Relaxed structures: RbIrF6

In RbIrF6, every Ir atom was replaced by Co or Rh. Each began in the structure of RbIrF6, and the atoms and the lattice relaxed within its symmetry.

RbIrF6 (R-3m), spin-polarized, relaxed in LDA (GPAW):
{"group": "R-3m", "cell": {"a": 7.434, "c": 7.249}, "sites": [["F", "18h", 0.0999, 0.55, 0.3188], ["Ir", "3b", 0, 0, 0.5], ["Rb", "3a", 0, 0, 0]]}

RbIrF6 (R-3m), spin-polarized, relaxed in SCAN+rVV10 (VASP) (doubtful):
{"group": "R-3m", "cell": {"a": 7.589, "c": 7.416}, "sites": [["F", "18h", 0.1008, 0.5504, 0.3178], ["Ir", "3b", 0, 0, 0.5], ["Rb", "3a", 0, 0, 0]]}

RbIrF6 (R-3m), spin-polarized, relaxed in r2SCAN+rVV10 (our DFT code):
{"group": "R-3m", "cell": {"a": 7.661, "c": 7.369}, "sites": [["F", "18h", 0.1006, 0.5503, 0.3143], ["Ir", "3b", 0, 0, 0.5], ["Rb", "3a", 0, 0, 0]]}

RbIrF6 (R-3m), spin-polarized, relaxed in HSEsol (our DFT code):
{"group": "R-3m", "cell": {"a": 7.764, "c": 7.608}, "sites": [["F", "18h", 0.1068, 0.5534, 0.3086], ["Ir", "3b", 0, 0, 0.5], ["Rb", "3a", 0, 0, 0]]}

RbIrF6 (R-3m), spin-polarized, relaxed in HSE06 (VASP):
{"group": "R-3m", "cell": {"a": 7.876, "c": 7.766}, "sites": [["F", "18h", 0.1074, 0.5537, 0.3076], ["Ir", "3b", 0, 0, 0.5], ["Rb", "3a", 0, 0, 0]]}

RbCoF6 (R-3m), spin-polarized, relaxed in PBEsol (our DFT code):
{"group": "R-3m", "cell": {"a": 7.576, "c": 7.373}, "sites": [["Co", "3b", 0, 0, 0.5], ["F", "18h", 0.1085, 0.217, 0.6388], ["Rb", "3a", 0, 0, 0]]}

RbCoF6 (R-3m), spin-polarized, relaxed in SCAN+rVV10 (VASP):
{"group": "R-3m", "cell": {"a": 7.363, "c": 7.173}, "sites": [["Co", "3b", 0, 0, 0.5], ["F", "18h", 0.1105, 0.5553, 0.3088], ["Rb", "3a", 0, 0, 0]]}

RbCoF6 (R-3m), spin-polarized, relaxed in r2SCAN+rVV10 (our DFT code):
{"group": "R-3m", "cell": {"a": 7.426, "c": 7.241}, "sites": [["Co", "3b", 0, 0, 0.5], ["F", "18h", 0.1106, 0.2211, 0.6401], ["Rb", "3a", 0, 0, 0]]}

RbCoF6 (R-3m), spin-polarized, relaxed in HSEsol (our DFT code):
{"group": "R-3m", "cell": {"a": 7.57, "c": 7.387}, "sites": [["Co", "3b", 0, 0, 0.5], ["F", "18h", 0.1071, 0.2142, 0.6358], ["Rb", "3a", 0, 0, 0]]}

RbCoF6 (R-3m), spin-polarized, relaxed in HSE06 (VASP):
{"group": "R-3m", "cell": {"a": 7.671, "c": 7.521}, "sites": [["Co", "3b", 0, 0, 0.5], ["F", "18h", 0.1067, 0.2134, 0.6346], ["Rb", "3a", 0, 0, 0]]}

RbRhF6 (R-3m), spin-polarized, relaxed in PBEsol (our DFT code) (doubtful: two programs disagree under PBEsol):
{"group": "R-3m", "cell": {"a": 7.744, "c": 7.567}, "sites": [["F", "18h", 0.108, 0.554, 0.3119], ["Rb", "3a", 0, 0, 0], ["Rh", "3b", 0, 0, 0.5]]}

RbRhF6 (R-3m), spin-polarized, relaxed in LDA (GPAW):
{"group": "R-3m", "cell": {"a": 7.403, "c": 7.195}, "sites": [["F", "18h", 0.1004, 0.5502, 0.3182], ["Rb", "3a", 0, 0, 0], ["Rh", "3b", 0, 0, 0.5]]}

RbRhF6 (R-3m), spin-polarized, relaxed in SCAN+rVV10 (VASP):
{"group": "R-3m", "cell": {"a": 7.579, "c": 7.322}, "sites": [["F", "18h", 0.1014, 0.5507, 0.3145], ["Rb", "3a", 0, 0, 0], ["Rh", "3b", 0, 0, 0.5]]}

RbRhF6 (R-3m), spin-polarized, relaxed in r2SCAN+rVV10 (our DFT code):
{"group": "R-3m", "cell": {"a": 7.614, "c": 7.352}, "sites": [["F", "18h", 0.1026, 0.5513, 0.3138], ["Rb", "3a", 0, 0, 0], ["Rh", "3b", 0, 0, 0.5]]}

RbRhF6 (R-3m), spin-polarized, relaxed in HSEsol (our DFT code):
{"group": "R-3m", "cell": {"a": 7.726, "c": 7.562}, "sites": [["F", "18h", 0.1093, 0.5546, 0.3078], ["Rb", "3a", 0, 0, 0], ["Rh", "3b", 0, 0, 0.5]]}

RbRhF6 (R-3m), spin-polarized, relaxed in HSE06 (VASP):
{"group": "R-3m", "cell": {"a": 7.82, "c": 7.72}, "sites": [["F", "18h", 0.1099, 0.555, 0.306], ["Rb", "3a", 0, 0, 0], ["Rh", "3b", 0, 0, 0.5]]}

RbCoF6 (R-3m), held on the lattice of RbIrF6, spin-polarized, relaxed in r2SCAN (our DFT code) (doubtful: two programs disagree under PBEsol):
{"group": "R-3m", "cell": {"a": 7.763, "c": 7.518}, "sites": [["Co", "3b", 0, 0, 0.5], ["F", "18h", 0.106, 0.212, 0.6352], ["Rb", "3a", 0, 0, 0]]}

RbCoF6 (R-3m), held on the lattice of RbIrF6, spin-polarized, relaxed in PBEsol (our DFT code) (doubtful: two programs disagree under PBEsol):
{"group": "R-3m", "cell": {"a": 7.788, "c": 7.635}, "sites": [["Co", "3b", 0, 0, 0.5], ["F", "18h", 0.1057, 0.2113, 0.6343], ["Rb", "3a", 0, 0, 0]]}

RbCoF6 (R-3m), held on the lattice of RbIrF6, spin-polarized, relaxed in SCAN+rVV10 (VASP):
{"group": "R-3m", "cell": {"a": 7.589, "c": 7.415}, "sites": [["Co", "3b", 0, 0, 0.5], ["F", "18h", 0.1083, 0.2166, 0.6378], ["Rb", "3a", 0, 0, 0]]}

RbCoF6 (R-3m), held on the lattice of RbIrF6, spin-polarized, relaxed in r2SCAN+rVV10 (our DFT code):
{"group": "R-3m", "cell": {"a": 7.661, "c": 7.37}, "sites": [["Co", "3b", 0, 0, 0.5], ["F", "18h", 0.1074, 0.2149, 0.6378], ["Rb", "3a", 0, 0, 0]]}

RbCoF6 (R-3m), held on the lattice of RbIrF6, spin-polarized, relaxed in HSEsol (our DFT code):
{"group": "R-3m", "cell": {"a": 7.77, "c": 7.612}, "sites": [["Co", "3b", 0, 0, 0.5], ["F", "18h", 0.1044, 0.2088, 0.6319], ["Rb", "3a", 0, 0, 0]]}

RbCoF6 (R-3m), held on the lattice of RbIrF6, spin-polarized, relaxed in HSE06 (VASP):
{"group": "R-3m", "cell": {"a": 7.877, "c": 7.772}, "sites": [["Co", "3b", 0, 0, 0.5], ["F", "18h", 0.104, 0.2081, 0.6304], ["Rb", "3a", 0, 0, 0]]}
